Relaxed point defects in MgSiO3 (Pbcn)

Each is one defect in a periodic cell, named by the atoms that it adds and removes. Nearby atoms may have rearranged, and its site needn't be the most stable one. Unless it was free, the lattice is the bulk crystal's, which may come from another functional.

One interstitial He atom (HeMg8O24Si8), relaxed in r2SCAN with the lattice free:
41
Lattice="0.001 0.0179 -5.3237 -0.0448 -8.8046 -5.2943 -9.2422 -0.0302 -5.322" pbc="T T T"
O -8.225 -6.42 -12.973
O -3.289 -8.65 -12.188
Mg -9.268 -7.962 -11.969
Mg -4.724 -6.672 -11.97
O -7.824 -4.017 -11.755
O -6.055 -8.525 -11.739
He -8.348 -5.798 -10.65
Si -6.597 -7.975 -10.257
O -5.858 -6.558 -10.259
Si -7.265 -3.448 -10.279
O -7.989 -2.036 -10.32
O -8.212 -8.009 -10.201
O -5.656 -3.517 -10.238
Mg -0.17 -6.55 -9.274
Mg -4.656 -5.247 -9.307
Mg -9.237 -0.868 -9.326
O -7.827 -4.324 -9.027
O -1.157 -8.024 -8.364
O -3.492 -3.594 -8.404
Si -2.777 -8.051 -8.312
O -3.564 -6.664 -8.337
Si -1.875 -3.657 -8.337
O -5.757 -5.193 -7.565
Si -7.373 -5.074 -7.646
O -5.691 -2.121 -7.628
O -8.117 -0.773 -7.599
Si -6.497 -0.746 -7.647
O -1.396 -4.305 -6.889
Mg -4.602 -3.536 -6.664
Mg -9.141 -2.283 -6.685
O -1.064 -0.828 -5.762
O -1.282 -6.705 -5.682
Si -1.973 -5.269 -5.691
O -3.585 -5.24 -5.734
O -3.418 -2.235 -5.704
Si -2.676 -0.829 -5.703
O -1.39 -4.709 -4.219
O -3.217 -0.266 -4.223
Mg -4.532 -2.106 -3.988
O -5.976 -0.138 -3.767
O -1.054 -2.303 -3.038
